Relaxed surfaces of Co2Si (Pnma)

Miller indices refer to the conventional cell with roughly a = 4.9 Å, b = 3.7 Å, c = 7.1 Å. A slab's termination, or an adsorbate's site, needn't be the most stable one. Unless it was free, the lattice is the bulk crystal's, which may come from another functional.

A (001) slab with O added as an adsorbate (Co32OSi16, net moment 28.6 μB), relaxed in r2SCAN with the first 24 atoms held:
49
Lattice="3.7052 4.8529 0 -3.7052 4.8529 0 0 0 27.0696" pbc="T T F"
Co -2.779 5.905 5.884
Co 0.926 5.905 5.884
Si 0.926 3.544 6.084
Si 0.926 8.397 6.084
Co -0.926 2.242 6.86
Co -0.926 7.095 6.86
Co -0.926 4.645 7.153
Co 2.779 4.645 7.153
Si -2.779 5.742 8.137
Si 0.926 5.742 8.137
Co 0.926 3.245 8.375
Co 0.926 8.098 8.375
Co -0.926 1.575 9.218
Co -0.926 6.428 9.218
Si -0.926 3.881 9.506
Si 2.779 3.881 9.506
Co -2.779 5.013 10.359
Co 0.926 5.013 10.359
Co 0.926 2.586 10.752
Co 0.926 7.439 10.752
Si -0.926 1.445 11.558
Si -0.926 6.298 11.558
Co -0.926 4.009 11.832
Co 2.779 4.009 11.832
Co -2.78 5.694 12.735
Co 0.928 5.702 12.741
Si 0.928 3.411 13.02
Si 0.925 8.254 12.993
Co -0.921 2.267 13.817
Co -0.93 7.115 13.828
Co -0.921 4.697 14.2
Co 2.777 4.692 14.216
Si -2.779 5.834 15.051
Si 0.93 5.809 15.079
Co 0.928 8.129 15.308
Co 0.93 3.276 15.36
Co -0.921 1.623 16.2
Co -0.932 6.433 16.229
Si 2.783 3.927 16.44
Si -0.925 3.975 16.4
Co -2.812 5.018 17.377
Co 0.945 5.026 17.442
Co 0.894 7.403 17.594
Co 0.961 2.59 17.769
Si -0.967 1.296 18.491
Si -0.945 5.921 18.496
Co -0.974 3.648 18.637
Co 2.886 3.885 18.754
O -1.447 7.124 19.501

A (001) slab with O added as an adsorbate (Co32OSi16, net moment 29.3 μB), relaxed in r2SCAN with the first 24 atoms held:
49
Lattice="3.7052 4.8529 0 -3.7052 4.8529 0 0 0 27.0696" pbc="T T F"
Co -2.779 5.905 5.884
Co 0.926 5.905 5.884
Si 0.926 3.544 6.084
Si 0.926 8.397 6.084
Co -0.926 2.242 6.86
Co -0.926 7.095 6.86
Co -0.926 4.645 7.153
Co 2.779 4.645 7.153
Si -2.779 5.742 8.137
Si 0.926 5.742 8.137
Co 0.926 3.245 8.375
Co 0.926 8.098 8.375
Co -0.926 1.575 9.218
Co -0.926 6.428 9.218
Si -0.926 3.881 9.506
Si 2.779 3.881 9.506
Co -2.779 5.013 10.359
Co 0.926 5.013 10.359
Co 0.926 2.586 10.752
Co 0.926 7.439 10.752
Si -0.926 1.445 11.558
Si -0.926 6.298 11.558
Co -0.926 4.009 11.832
Co 2.779 4.009 11.832
Co -2.777 5.699 12.738
Co 0.924 5.701 12.739
Si 0.929 3.407 13.007
Si 0.924 8.259 13.008
Co -0.926 2.261 13.813
Co -0.927 7.108 13.842
Co -0.924 4.686 14.206
Co 2.778 4.695 14.207
Si -2.773 5.809 15.065
Si 0.921 5.803 15.074
Co 0.928 3.256 15.334
Co 0.927 8.109 15.334
Co -0.927 1.626 16.187
Co -0.926 6.431 16.269
Si 2.77 3.947 16.401
Si -0.912 3.973 16.424
Co -2.784 5 17.343
Co 0.938 5.016 17.386
Co 0.89 2.552 17.699
Co 0.958 7.409 17.689
Si 2.808 6.025 18.476
Co 2.813 3.753 18.638
Si -1.002 6.287 18.622
Co -0.961 3.552 18.803
O -0.909 5.126 19.751
